Relaxed structures from a DFT study of one H2O molecule in amorphous Al3O3N

They can include metastable forms, forms that only their symmetry keeps from distorting, and reference structures, such as a clean host or a free molecule. Many lattices were held, and may come from another functional. Learned potentials proposed many of the starting structures, and made any amorphous part.

A cell of the film with one added H2O (48 Al, 2 H, 16 N and 49 O atoms), relaxed in r2SCAN+rVV10:
115
Lattice="10.7766 0.1565 -0.1228 0.1554 10.5228 -0.1041 -0.1265 -0.1055 10.3936" pbc="T T T"
O 10.603 2.21 0.252
O 1.8 0.214 0.506
N 9.827 4.908 0.509
N 5.997 1.423 0.672
Al 3.442 4.534 0.693
Al 10.33 6.672 0.751
N 2.18 3.167 0.942
Al 7.882 0.755 1.024
Al 0.444 3.63 1.022
O 9.012 7.777 1.036
Al 7.241 8.217 1.073
O 4.747 9.178 1.14
Al 5.819 3.259 1.321
O 9.95 10.461 1.282
N 3.167 6.3 1.488
O 7.151 4.345 1.568
Al 4.65 7.414 1.757
O 1.729 8.732 1.788
Al 5.148 0.278 1.95
Al 10.318 1.51 1.934
O 8.588 2.145 1.947
Al 8.851 4.01 1.953
N 7.566 9.806 2.03
Al 9.372 9.116 2.149
N 6.424 6.986 2.18
Al 2.31 10.348 2.192
O 3.549 0.995 2.283
O 4.407 3.684 2.324
O 0.315 6.338 2.46
Al 1.88 7.144 2.542
Al 2.99 2.66 2.594
O 10.565 3.427 2.586
O 0.879 0.846 3.074
Al 6.888 5.363 3.074
O 8.71 5.286 3.301
O 4.473 8.089 3.466
O 9.703 8.227 3.641
O 5.787 0.756 3.688
O 6.603 3.539 3.813
Al 9.984 6.431 3.819
Al 7.362 10.255 3.76
Al 6.104 7.635 3.903
O 2.794 10.04 4.102
N 2.15 2.831 4.266
H 5.753 3.564 4.314
O 2.086 7.369 4.299
H 7.214 3.088 4.45
Al 0.411 3.529 4.386
O 8.784 0.084 4.635
Al 1.787 0.952 4.707
O 0.459 5.26 4.774
N 6.167 6.01 4.75
Al 3.386 8.539 4.751
N 7.051 8.836 4.89
Al 8.961 8.792 5.168
Al 5.614 1.298 5.369
O 3.391 5.169 5.52
Al 1.869 6.083 5.482
O 9.117 6.845 5.641
O 4.935 2.902 5.737
N 10.155 2.986 5.699
Al 9.087 1.395 5.793
O 7.275 1.943 5.834
Al 3.168 3.37 5.783
O 0.487 0.643 5.901
Al 7.497 6.139 5.979
Al 4.837 6.044 6.121
O 5.015 10.528 6.142
N 4.201 7.851 6.335
O 2.716 1.604 6.401
Al 5.989 8.949 6.509
O 10.155 8.945 6.508
O 7.7 4.474 6.552
Al 0.99 2.216 6.87
Al 9.357 4.024 6.938
Al 6.317 3.288 6.965
O 1.789 3.826 6.987
N 1.397 6.78 7.131
O 6.669 7.229 7.135
Al 10.241 7.142 7.215
O 2.305 9.743 7.187
Al 0.54 10.097 7.226
O 9.422 0.73 7.439
O 7.399 9.758 7.436
Al 3.551 0.393 7.54
O 5.316 4.853 7.494
Al 2.74 8.051 7.575
N 10.152 5.355 7.93
Al 1.262 5.132 8.069
O 6.014 1.964 8.217
Al 9.092 9.634 8.182
O 9.069 7.829 8.442
O 0.694 1.713 8.543
O 8.87 3.16 8.522
O 4.907 9.996 8.535
Al 7.393 7.427 8.741
Al 6.644 10.511 8.872
O 3.31 1.539 9.034
Al 9.679 1.642 9.04
O 0.078 9.642 8.956
Al 5.554 5.278 9.245
Al 8.925 4.797 9.27
O 7.361 5.686 9.274
N 2.842 8.302 9.392
Al 4.881 2.162 9.54
O 2.306 5.102 9.488
O 8.223 0.497 9.637
Al 4.706 8.618 9.732
N 6.668 8.71 9.8
O 4.829 6.749 9.89
Al 1.803 1.628 10.032
N 4.869 3.87 10.184
Al 2.454 6.718 10.171
Al 1.259 9.019 10.223
O 0.665 7.181 10.297

A cell of the film with one added H2O (48 Al, 2 H, 16 N and 49 O atoms), relaxed in r2SCAN+rVV10:
115
Lattice="10.7766 0.1565 -0.1228 0.1554 10.5228 -0.1041 -0.1265 -0.1055 10.3936" pbc="T T T"
O 0.71 7.321 -0.009
Al 1.215 9.199 -0.016
O 10.665 2.143 0.221
O 1.843 0.252 0.572
N 9.751 4.83 0.586
N 5.904 1.499 0.711
Al 3.381 4.592 0.663
Al 10.287 6.581 0.801
Al 7.67 0.816 0.916
N 2.139 3.207 0.961
O 8.942 7.66 1.043
Al 7.24 8.29 1.025
Al 0.372 3.575 1.11
O 4.777 9.263 1.138
O 10.417 10.055 1.088
Al 5.692 3.314 1.333
N 3.202 6.344 1.468
Al 10.379 1.207 1.739
O 8.71 1.941 1.783
Al 4.569 7.561 1.821
O 1.93 8.708 1.844
O 7.073 4.172 1.885
Al 5.062 0.368 1.958
N 7.753 9.852 1.954
N 6.353 7.097 2.12
Al 9.453 9.022 2.055
Al 8.818 3.841 2.231
Al 2.333 10.354 2.253
O 3.519 1.053 2.385
O 4.349 3.728 2.361
O 0.346 6.345 2.481
Al 2.936 2.723 2.624
Al 1.913 7.13 2.582
O 10.549 3.465 2.674
Al 6.939 5.572 2.957
O 0.839 0.829 3.078
O 8.708 5.462 3.253
O 4.461 8.171 3.518
O 5.912 0.826 3.622
O 9.747 8.261 3.629
Al 7.448 10.247 3.691
H 7.406 2.461 3.806
Al 10.03 6.474 3.842
O 8.15 3.073 3.925
Al 6.08 7.664 3.902
O 2.769 10.061 4.141
N 2.129 2.836 4.299
O 2.1 7.363 4.34
Al 0.409 3.537 4.439
O 8.809 0.096 4.642
Al 1.749 0.97 4.715
H 7.971 3.585 4.747
N 6.204 5.974 4.666
O 0.467 5.274 4.812
Al 3.357 8.572 4.82
N 7.072 8.846 4.833
Al 8.995 8.815 5.156
Al 5.628 1.278 5.339
O 3.41 5.162 5.522
Al 1.889 6.075 5.525
O 9.148 6.863 5.637
O 4.946 2.854 5.721
Al 9.097 1.412 5.796
N 10.206 2.998 5.782
Al 3.204 3.361 5.782
O 0.477 0.645 5.915
O 7.247 1.846 5.943
Al 7.54 6.117 5.912
Al 4.873 6.016 6.094
O 4.997 10.494 6.077
N 4.219 7.825 6.348
O 2.713 1.604 6.41
O 7.753 4.416 6.409
Al 5.987 8.926 6.46
O 10.163 8.945 6.521
Al 1.013 2.234 6.89
Al 6.332 3.215 6.907
O 1.837 3.837 7.031
Al 9.382 4.024 6.994
O 6.69 7.184 7.069
N 1.398 6.777 7.167
Al 10.235 7.144 7.241
O 2.312 9.714 7.152
Al 0.548 10.101 7.236
O 9.401 0.725 7.435
O 5.377 4.783 7.429
O 7.398 9.734 7.367
Al 3.534 0.39 7.516
Al 2.746 8.04 7.633
N 10.146 5.36 7.987
Al 1.26 5.133 8.096
Al 9.083 9.619 8.157
O 6.002 1.919 8.254
O 9.026 7.827 8.431
O 0.694 1.701 8.536
O 8.847 3.153 8.536
O 4.885 10.009 8.49
Al 7.334 7.412 8.724
Al 6.466 0.019 8.839
O 3.283 1.551 9.041
Al 9.676 1.623 9.015
O 0.055 9.676 8.953
Al 5.547 5.275 9.155
Al 8.914 4.771 9.328
O 7.354 5.656 9.26
N 2.785 8.363 9.45
Al 4.839 2.192 9.534
O 2.27 5.163 9.535
O 8.188 0.505 9.623
O 4.888 6.817 9.574
Al 4.684 8.642 9.693
N 6.664 8.774 9.759
Al 1.771 1.645 10.052
N 4.845 3.92 10.176
Al 2.346 6.799 10.213

A cell of the film with one added H2O (48 Al, 2 H, 16 N and 49 O atoms), relaxed in r2SCAN+rVV10:
115
Lattice="10.8304 -0.0225 -0.1457 -0.0193 10.6242 0.0151 -0.1452 0.0149 10.4436" pbc="T T T"
O 5.272 4.172 -0.052
Al 6.73 0.875 0.044
O 9.338 3.276 0.047
Al 8.245 7.043 0.037
Al 2.288 9.315 0.048
Al 9.157 10.182 0.066
Al 2.914 6.569 0.289
Al 1.394 1.285 0.39
O 3.674 8.28 0.417
O 9.424 8.444 0.442
H 5.1 3.337 0.475
O 7.44 5.389 0.486
Al 0.435 5.597 0.506
Al 5.73 6.019 0.609
O 5.392 10.532 0.67
O 6.9 2.504 0.752
N 6.616 7.792 0.845
O 1.214 7.138 0.861
O 8.21 0.436 1.271
Al 3.846 0.825 1.359
O 4.504 2.455 1.641
N 4.13 5.787 1.564
O 1.441 9.479 1.594
Al 9.69 3.53 1.831
Al 0.015 8.376 1.754
O 2.108 1.546 2.006
O 0.006 4.917 2.052
Al 3.903 4.053 2.251
Al 6.489 2.749 2.529
Al 6.811 7.986 2.647
O 10.05 9.638 2.705
O 3.899 10.219 2.717
O 10.642 2.458 2.9
O 10.677 7.179 2.931
Al 8.53 10.533 2.881
N 8.226 3.526 3.035
O 2.307 4.154 3.027
Al 2.433 9.22 3.056
Al 4.028 6.618 3.184
O 7.943 6.72 3.205
Al 1.556 2.561 3.35
O 5.398 3.96 3.302
Al 1.121 5.894 3.255
N 2.444 7.422 3.49
N 7.068 9.601 3.504
O 5.424 7.558 3.634
O 6.183 1.413 3.73
Al 5.333 10.358 3.764
Al 7.923 5.08 4.035
Al 9.421 7.173 4.103
O 9.317 0.726 4.341
Al 9.337 2.542 4.319
O 1.562 9.98 4.407
Al 10.59 9.981 4.426
O 9.361 5.629 4.948
N 4.053 5.746 4.86
Al 5.11 4.294 5.037
O 2.138 2.13 5.112
O 1.111 5.731 5.062
N 9.33 8.678 5.125
O 6.637 5.283 5.225
Al 2.574 6.731 5.281
Al 7.629 9.377 5.254
O 10.535 3.308 5.373
Al 5.601 6.8 5.359
N 4.358 10.379 5.398
Al 6.547 1.695 5.483
O 7.933 2.791 5.624
Al 3.682 1.451 5.842
O 6.403 8.304 5.959
N 5.056 2.713 6.106
Al 10.717 5.072 6.096
Al 2.449 9.736 6.052
N 7.042 0.148 6.392
Al 0.969 2.614 6.478
N 2.78 7.984 6.627
O 0.625 9.789 6.601
Al 10.099 8.571 6.73
Al 5.505 9.665 6.764
O 5.22 6.448 7.073
Al 8.169 3.451 7.247
O 2.935 0.631 7.271
O 1.248 4.153 7.351
O 9.433 4.627 7.447
N -0.109 6.967 7.416
O 0.276 1.577 7.701
Al 8.122 0.323 7.84
O 9.424 9.764 7.844
Al 5.203 3.012 8.004
Al 1.509 7.643 7.962
Al 4.126 7.465 8.061
O 8.632 2.004 8.187
N 6.777 4.063 8.325
Al 6.356 5.909 8.271
Al 9.431 6.168 8.281
Al 0.263 10.529 8.348
N 4.784 9.255 8.476
O 3.656 3.631 8.581
O 7.821 6.875 8.599
Al 3.939 0.336 8.781
O 5.376 1.463 8.887
Al 1.985 3.942 8.949
O 2.697 6.814 8.924
O 1.225 9.095 8.992
Al 10.139 2.216 9.208
O 5.166 6.574 9.428
O 7.557 10.475 9.447
H 4.365 4.128 9.653
O 0.957 2.791 9.871
N 10.511 0.523 9.959
O 9.67 6.024 9.994
N 2.78 0.43 10.219
Al 7.43 3.811 10.157
O 1.819 5.029 10.32
Al 5.204 8.855 10.37

A cell of the film with one added H2O (48 Al, 2 H, 16 N and 49 O atoms), relaxed in r2SCAN+rVV10:
115
Lattice="10.8304 -0.0225 -0.1457 -0.0193 10.6242 0.0151 -0.1452 0.0149 10.4436" pbc="T T T"
Al 6.63 0.99 -0.083
Al 8.285 7.058 0.03
O 9.349 3.278 0.088
Al 2.212 9.016 0.061
Al 9.047 10.203 0.135
Al 0.598 5.757 0.392
O 3.759 8.137 0.353
O 7.485 5.384 0.524
O 9.348 8.463 0.472
Al 1.33 1.038 0.559
O 6.751 2.645 0.645
O 1.153 7.39 0.608
O 5.393 10.595 0.672
Al 5.895 6.128 0.781
N 6.611 7.852 0.782
O 8.146 0.577 1.285
Al 3.824 0.758 1.381
N 4.308 5.611 1.548
O 1.427 9.526 1.623
Al -0.018 8.438 1.717
O 4.548 2.335 1.781
Al 9.772 3.626 1.831
O 0.145 4.998 1.928
O 2.119 1.469 2.108
Al 3.981 3.931 2.255
Al 6.459 2.731 2.473
Al 6.805 8.049 2.612
O 9.991 9.695 2.668
O 3.934 10.119 2.711
Al 8.502 0.012 2.868
O 10.706 7.218 2.891
O 10.696 2.598 2.961
N 8.252 3.558 3.001
O 2.397 4.137 3.039
Al 2.447 9.17 3.038
O 7.929 6.739 3.122
Al 1.139 5.895 3.219
Al 4.075 6.508 3.152
Al 1.611 2.571 3.383
O 5.456 3.961 3.357
N 2.48 7.337 3.382
N 7.059 9.626 3.488
O 5.449 7.498 3.583
O 6.266 1.42 3.728
Al 5.339 10.406 3.76
Al 7.871 5.098 3.992
Al 9.404 7.207 4.02
O 9.336 0.793 4.322
Al 9.363 2.613 4.339
O 1.544 9.936 4.362
Al 10.569 10.015 4.396
O 9.348 5.648 4.848
N 4.081 5.78 4.928
O 2.124 2.141 5.139
Al 5.131 4.294 5.075
O 1.114 5.72 5.05
N 9.306 8.69 5.074
Al 2.563 6.761 5.2
Al 7.618 9.409 5.236
O 6.648 5.339 5.269
Al 5.621 6.854 5.366
N 4.366 10.429 5.382
Al 6.574 1.729 5.481
O 10.56 3.331 5.477
O 7.945 2.847 5.646
Al 3.695 1.478 5.829
O 6.362 8.38 5.934
Al 10.623 5.123 6.027
Al 2.378 9.832 6.017
N 5.079 2.694 6.105
N 7.09 0.188 6.375
N 2.678 8.061 6.499
O 0.542 9.885 6.536
Al 0.994 2.58 6.568
Al 10.067 8.614 6.682
Al 5.521 9.805 6.78
O 2.852 0.637 7.205
O 5.228 6.641 7.175
N 10.667 6.947 7.197
Al 8.121 3.454 7.301
H 2.976 4.422 7.319
H 4.274 5.46 7.269
O 9.389 4.658 7.411
O 1.468 4.016 7.514
O 3.946 4.571 7.575
O 0.281 1.603 7.85
Al 4.008 7.783 7.826
O 9.383 9.757 7.833
Al 8.094 0.339 7.878
Al 1.455 7.637 7.889
Al 5.049 3.062 8.072
O 8.617 2.023 8.26
Al 9.392 6.187 8.258
N 6.717 4.077 8.407
Al 6.279 5.9 8.385
N 4.78 9.337 8.446
Al 0.215 10.511 8.393
O 7.765 6.861 8.645
O 2.773 6.889 8.74
Al 3.75 0.719 8.835
O 5.521 1.427 8.79
O 3.455 2.625 8.917
O 1.199 9.078 8.903
Al 2.016 3.592 9.193
Al 10.129 2.159 9.332
O 7.511 10.463 9.474
O 5.034 6.086 9.625
N 10.439 0.434 10.012
O 9.716 6.027 9.955
O 0.886 2.695 10.189
Al 7.52 3.825 10.158
O 1.981 5.05 10.228
N 2.712 0.242 10.293
Al 5.169 8.991 10.324
Al 3.311 6.34 10.369

A cell of the film with one added H2O (48 Al, 2 H, 16 N and 49 O atoms), relaxed in r2SCAN+rVV10:
115
Lattice="10.8304 -0.0225 -0.1457 -0.0193 10.6242 0.0151 -0.1452 0.0149 10.4436" pbc="T T T"
Al 6.591 0.978 -0.051
Al 8.273 7.074 0.01
O 9.447 3.287 0.079
Al 2.194 8.946 0.072
Al 9.016 10.249 0.139
Al 0.549 5.835 0.43
O 7.513 5.367 0.506
O 3.754 8.106 0.462
O 9.298 8.51 0.465
Al 1.364 0.965 0.577
O 6.801 2.639 0.603
O 1.066 7.472 0.623
O 5.402 10.52 0.681
Al 5.924 6.09 0.76
N 6.62 7.824 0.782
O 8.098 0.578 1.31
Al 3.843 0.728 1.389
N 4.348 5.572 1.529
Al 10.769 8.505 1.556
O 1.427 9.573 1.617
O 4.631 2.288 1.762
Al 9.845 3.618 1.842
O 0.162 5.041 1.97
O 2.167 1.425 2.108
Al 4.064 3.892 2.271
Al 6.519 2.679 2.445
Al 6.765 8.07 2.604
O 9.996 9.77 2.661
O 3.936 10.107 2.734
Al 8.49 0.028 2.893
O 10.607 7.301 2.861
O 10.744 2.572 2.97
N 8.295 3.527 2.964
Al 2.439 9.157 3.04
O 2.521 4.001 3.07
Al 4.043 6.549 3.088
O 7.854 6.733 3.097
Al 1.047 6.057 3.241
O 5.577 3.93 3.33
Al 1.663 2.52 3.398
N 2.437 7.329 3.392
N 7.063 9.628 3.504
O 5.373 7.617 3.552
O 6.266 1.406 3.749
Al 5.33 10.391 3.783
Al 7.832 5.071 3.925
Al 9.317 7.228 3.995
Al 9.357 2.602 4.32
O 9.329 0.793 4.354
O 1.549 9.958 4.352
Al 10.576 10.022 4.401
O 9.302 5.653 4.769
N 4.163 5.757 4.752
Al 5.182 4.303 5.029
O 1.028 5.708 4.997
N 9.289 8.695 5.069
O 2.08 2.114 5.225
O 6.682 5.346 5.254
Al 2.613 6.543 5.323
Al 5.603 6.837 5.318
Al 7.608 9.41 5.251
N 4.372 10.486 5.419
Al 6.533 1.73 5.497
O 10.498 3.333 5.486
O 7.911 2.836 5.623
Al 3.671 1.518 5.921
O 6.343 8.362 5.936
Al 10.521 5.147 5.968
Al 2.392 9.814 5.997
N 5.057 2.77 6.173
N 7.071 0.191 6.406
N 2.733 8.064 6.478
O 0.551 9.857 6.519
Al 0.888 2.543 6.59
Al 10.08 8.598 6.662
O 2.736 5.405 6.812
Al 5.519 9.767 6.769
O 5.197 6.514 7.121
H 2.028 4.729 7.177
N 10.682 6.941 7.179
O 2.891 0.63 7.295
Al 8.133 3.458 7.263
O 9.305 4.733 7.339
H 3.567 5.245 7.28
O 1.154 3.904 7.695
O 0.24 1.507 7.834
Al 4.03 7.675 7.808
O 9.378 9.722 7.833
Al 8.149 0.361 7.858
Al 1.492 7.629 7.85
Al 5.168 3.011 8.134
O 8.664 2.051 8.239
Al 9.38 6.218 8.241
Al 6.269 5.862 8.337
N 6.757 4.045 8.411
Al 0.205 10.458 8.415
N 4.792 9.26 8.46
O 7.739 6.861 8.626
Al 3.832 0.286 8.812
O 3.681 3.588 8.773
O 2.771 6.996 8.848
O 5.306 1.4 8.887
O 1.209 9.064 8.891
Al 10.216 2.154 9.311
Al 2.038 3.709 9.251
O 7.505 10.553 9.45
O 5.055 6.147 9.595
O 9.691 6.06 9.945
N 10.442 0.427 10.028
Al 7.603 3.816 10.148
O 1.021 2.615 10.165
N 2.75 0.198 10.281
O 1.903 5.139 10.284
Al 3.34 6.305 10.389
Al 5.165 8.902 10.382

A cell of the film with one added H2O (48 Al, 2 H, 16 N and 49 O atoms), relaxed in r2SCAN+rVV10:
115
Lattice="10.8304 -0.0225 -0.1457 -0.0193 10.6242 0.0151 -0.1452 0.0149 10.4436" pbc="T T T"
Al 5.317 8.816 -0.058
Al 6.571 0.997 -0.015
Al 8.267 7.158 -0.018
O 2.047 2.532 0.143
O 2.264 5.031 0.102
Al 3.544 6.21 0.071
Al 2.156 8.848 0.078
Al 9.123 10.454 0.107
O 9.366 3.216 0.177
Al 0.491 5.572 0.233
O 3.716 7.999 0.328
O 9.299 8.664 0.358
H 2.031 3.487 0.461
O 7.521 5.353 0.499
O 1.034 7.336 0.536
O 6.739 2.65 0.667
O 5.44 10.448 0.678
Al 1.428 0.792 0.757
Al 5.974 6.054 0.803
N 6.62 7.8 0.84
O 8.114 0.611 1.34
Al 3.903 0.617 1.432
Al 10.709 8.41 1.471
N 4.458 5.511 1.624
O 1.374 9.487 1.589
O 4.61 2.195 1.785
Al 9.788 3.58 1.889
O 0.136 4.959 1.898
O 2.178 1.193 2.326
Al 4.059 3.805 2.28
Al 6.512 2.65 2.521
O 9.993 9.725 2.641
Al 6.771 7.996 2.675
O 3.988 9.957 2.734
O 10.576 7.259 2.802
Al 8.458 10.592 2.904
O 10.737 2.525 2.978
N 8.261 3.508 3.028
O 2.485 3.928 3.006
Al 2.427 9.113 3.023
Al 1.027 6.021 3.095
Al 4.076 6.428 3.173
O 7.889 6.71 3.177
N 2.474 7.281 3.308
Al 1.658 2.451 3.442
O 5.47 3.814 3.429
N 7.062 9.568 3.54
O 5.401 7.48 3.646
O 6.249 1.339 3.79
Al 5.338 10.322 3.828
Al 7.87 5.056 4.015
Al 9.384 7.196 4.059
O 9.309 0.75 4.346
Al 9.341 2.557 4.353
O 1.54 9.81 4.382
Al 10.572 10.003 4.362
O 9.341 5.626 4.826
N 4.042 5.703 4.92
O 0.992 5.802 4.879
Al 5.104 4.242 5.11
N 9.345 8.702 5.118
O 2.145 2.078 5.232
Al 2.513 6.658 5.179
O 6.628 5.274 5.269
Al 7.635 9.372 5.286
Al 5.596 6.772 5.396
N 4.365 10.38 5.449
Al 6.525 1.688 5.534
O 10.491 3.286 5.478
O 7.885 2.803 5.636
Al 3.686 1.425 5.965
Al 10.649 5.124 6.001
O 6.382 8.301 5.976
Al 2.405 9.748 6.035
N 5.039 2.691 6.218
N 7.074 0.151 6.453
Al 1.047 2.768 6.531
N 2.685 7.957 6.532
O 0.616 9.97 6.578
Al 10.119 8.721 6.743
Al 5.538 9.678 6.814
O 1.389 4.447 7.027
Al 8.116 3.504 7.245
O 5.205 6.439 7.158
N 10.63 7.028 7.229
O 2.931 0.503 7.337
O 9.241 4.805 7.274
Al 8.223 0.485 7.841
Al 3.994 7.493 7.849
O 0.602 1.815 7.947
Al 1.43 7.602 7.897
O 9.511 9.93 7.888
O 8.834 2.145 8.138
Al 5.054 3.006 8.15
Al 9.347 6.229 8.255
Al 0.41 0.052 8.389
N 6.713 3.987 8.444
Al 6.27 5.814 8.385
N 4.764 9.134 8.483
O 3.468 3.57 8.624
O 7.679 6.888 8.621
Al 2.01 4.573 8.696
O 2.647 6.518 8.689
Al 3.834 0.182 8.863
O 1.272 9.078 8.889
O 5.202 1.407 8.965
Al 10.338 2.528 9.229
O 0.294 4.219 9.342
O 7.593 0.123 9.426
O 5.037 6.126 9.638
H 2.583 2.58 9.861
N 10.574 0.719 10.023
O 9.591 6.183 9.987
Al 7.575 3.788 10.193
N 2.78 0.068 10.358

A cell of the film with one added H2O (48 Al, 2 H, 16 N and 49 O atoms), relaxed in r2SCAN+rVV10:
115
Lattice="10.8523 -0.1464 0.0521 -0.1467 10.4098 0.0056 0.0527 0.005 10.5906" pbc="T T T"
Al 7.625 1.541 0.056
O 4.066 1.119 0.173
N 0.231 4.323 0.19
Al 2.424 0.399 0.41
O 9.149 2.309 0.447
O 5.585 9.602 0.646
N 0.808 1.185 0.782
Al 1.96 4.59 0.763
N 4.789 6.606 0.832
Al 3.142 7.542 0.852
Al 10.148 -0.135 1.039
Al 0.593 7.239 1.117
O 5.234 3.543 1.444
N 9.827 6.189 1.352
O 7.686 8.092 1.364
N 2.954 9.384 1.63
O 7.06 1.701 1.755
N 2.033 6.269 1.816
Al 6.158 7.347 1.835
N -0.077 8.867 1.83
Al 4.914 5.166 2.009
Al 10.179 4.468 2.148
Al 8.748 2.187 2.246
O 2.078 3.539 2.186
Al 9.192 7.666 2.186
Al 4.731 9.81 2.269
Al 1.031 2.139 2.379
O 8.431 3.971 2.363
O 9.196 0.361 2.456
H 3.261 2.82 2.488
O 6.491 5.818 2.593
Al 5.716 2.259 2.793
O 10.365 2.684 2.772
O 3.868 2.076 2.857
Al 1.478 9.498 2.868
O 5.476 8.378 3.089
O 1.484 0.841 3.409
O 5.482 0.514 3.518
O 3.852 5.089 3.452
Al 7.452 4.743 3.573
O 0.27 4.954 3.648
Al 2.018 5.449 3.554
H 3.578 2.062 3.842
O 8.632 8.081 3.843
Al 8.737 9.849 3.923
N 6.167 3.49 4.212
O 8.806 5.346 4.6
O 7.779 0.507 4.733
N 1.614 9.127 4.657
Al 4.499 4.101 4.774
Al 5.647 7.947 4.786
O 8.692 2.88 5.02
Al 10.097 4.031 5.018
Al 0.926 0.508 5.066
O 3.384 2.831 5.14
O 6.704 6.614 5.098
O 9.968 10.217 5.103
Al 6.004 0.38 5.269
Al 8.592 6.946 5.291
N 1.938 6.036 5.41
O 4.025 7.833 5.355
O 0.156 2.243 5.472
Al 9.223 1.288 5.594
Al 1.059 7.697 5.687
Al 7.118 3.108 5.798
Al 3.077 9.284 5.811
O 6.211 9.155 5.931
O 4.183 0.358 5.982
O 10.183 7.509 6.087
O 4.71 5.138 6.168
Al 3.529 6.477 6.418
O 6.378 1.664 6.482
Al 3.133 1.922 6.591
O 1.76 0.711 6.703
Al 6.338 5.853 6.705
N 10.435 4.33 6.902
Al 1.38 5.007 6.891
N 7.27 4.309 7.148
O 8.139 6.708 7.077
N 2.097 8.403 7.208
O 9.189 1.443 7.324
Al 0.107 2.655 7.259
O 1.969 3.339 7.368
O 5.407 7.142 7.578
Al 8.957 5.165 7.716
Al 6.475 8.705 7.717
Al 9.516 7.905 7.759
O 8.218 9.199 7.757
O 4.2 2.469 7.973
N 2.722 5.784 8.04
Al 1.396 9.929 8.028
Al 5.7 1.494 8.079
O 10.586 9.326 8.365
Al 9.403 0.127 8.496
Al 3.478 4.141 8.47
O 5.492 10.16 8.484
Al 2.425 7.442 8.738
O 0.153 1.785 8.806
O 9.998 6.497 8.798
Al 6.857 4.031 8.923
O 5.325 4.954 9.12
O 6.707 7.892 9.443
O 2.522 10.187 9.358
O 8.422 4.673 9.454
Al 5.283 6.764 9.501
N 6.392 2.355 9.575
O 3.939 8.061 9.592
Al 4.368 9.847 9.842
O 3.224 3.793 10.229
Al 9.827 5.436 10.242
N 8.697 -0.061 10.267
O 1.616 7.551 10.276
Al 10.85 2.403 10.402
Al 4.744 2.772 10.553
Al 7.269 9.082 10.578

A cell of the film with one added H2O (48 Al, 2 H, 16 N and 49 O atoms), relaxed in r2SCAN+rVV10:
115
Lattice="10.8523 -0.1464 0.0521 -0.1467 10.4098 0.0056 0.0527 0.005 10.5906" pbc="T T T"
Al 7.635 1.532 0.076
Al 4.678 2.688 0.12
N 0.335 4.281 0.186
O 4.032 1.063 0.306
Al 2.378 0.343 0.408
O 6.971 4.768 0.41
H 7.37 5.656 0.38
O 9.144 2.343 0.469
O 5.579 9.601 0.65
N 0.809 1.194 0.789
Al 2.043 4.541 0.812
N 4.799 6.615 0.862
Al 3.133 7.514 0.86
Al 10.019 10.26 1.042
H 7.577 4.331 1.131
Al 0.6 7.21 1.104
N 9.818 6.152 1.258
O 7.661 8.052 1.36
N 2.916 9.341 1.622
O 5.032 3.381 1.712
O 7.1 1.726 1.795
N 2.035 6.242 1.805
N -0.089 8.831 1.804
Al 6.106 7.404 1.915
Al 4.928 5.148 2.041
Al 10.226 4.462 2.093
Al 9.189 7.623 2.152
Al 4.66 9.88 2.227
Al 8.798 2.165 2.268
O 2.142 3.569 2.288
O 9.208 0.351 2.443
Al 1.116 2.167 2.416
O 8.405 3.995 2.362
O 6.468 5.872 2.694
O 10.399 2.698 2.754
Al 5.85 2.303 2.901
Al 1.456 9.456 2.867
O 5.499 8.528 3.138
O 5.179 0.74 3.437
O 1.496 0.8 3.391
O 3.898 5.176 3.491
Al 2.044 5.334 3.517
O 0.24 4.985 3.608
Al 7.448 4.785 3.654
O 8.608 8.055 3.805
Al 8.653 9.827 3.881
N 6.187 3.529 4.275
O 7.659 0.546 4.59
O 8.811 5.367 4.622
N 1.563 9.081 4.647
Al 4.485 4.119 4.788
Al 5.638 7.978 4.828
Al 0.868 0.459 5.038
O 8.667 2.892 4.979
Al 10.1 4.034 4.975
O 3.393 2.859 5.091
O 9.877 10.186 5.063
O 6.715 6.659 5.156
Al 5.893 0.437 5.262
Al 8.588 6.97 5.307
O 4.004 7.849 5.347
O 0.101 2.167 5.419
N 1.938 5.976 5.389
Al 9.169 1.279 5.533
Al 1.048 7.63 5.663
Al 3.025 9.293 5.801
Al 7.129 3.132 5.868
O 6.203 9.225 5.922
O 4.159 0.352 5.967
O 10.175 7.524 6.064
O 4.729 5.166 6.187
Al 3.501 6.47 6.381
O 6.369 1.67 6.491
Al 3.078 1.976 6.54
O 1.763 0.637 6.652
N 10.453 4.306 6.818
Al 6.339 5.867 6.774
Al 1.422 4.9 6.857
O 8.175 6.693 7.106
Al 0.061 2.62 7.208
N 7.266 4.311 7.226
N 2.092 8.347 7.199
O 9.127 1.431 7.262
O 1.847 3.206 7.278
Al 9.005 5.12 7.629
O 5.428 7.22 7.575
Al 6.478 8.768 7.706
Al 9.536 7.91 7.752
O 8.229 9.207 7.756
O 4.195 2.538 7.936
N 2.738 5.717 8.023
Al 1.409 9.889 8.004
Al 5.688 1.567 8.1
O 10.593 9.336 8.361
Al 9.424 0.162 8.484
Al 3.75 4.25 8.536
O 5.489 10.212 8.503
O 10.117 6.521 8.746
Al 2.409 7.376 8.721
O 0.03 1.754 8.789
O 5.374 5.056 9.029
Al 6.973 4.097 9.114
O 8.743 4.495 9.296
O 2.535 10.212 9.336
O 6.725 7.91 9.449
Al 5.289 6.828 9.494
O 3.922 8.056 9.591
N 6.353 2.382 9.658
Al 4.355 9.838 9.832
Al 10.028 5.398 10.12
N 8.697 -0.053 10.275
O 3.364 3.825 10.274
O 1.617 7.529 10.263
Al 10.848 2.388 10.391
Al 7.272 9.087 10.593
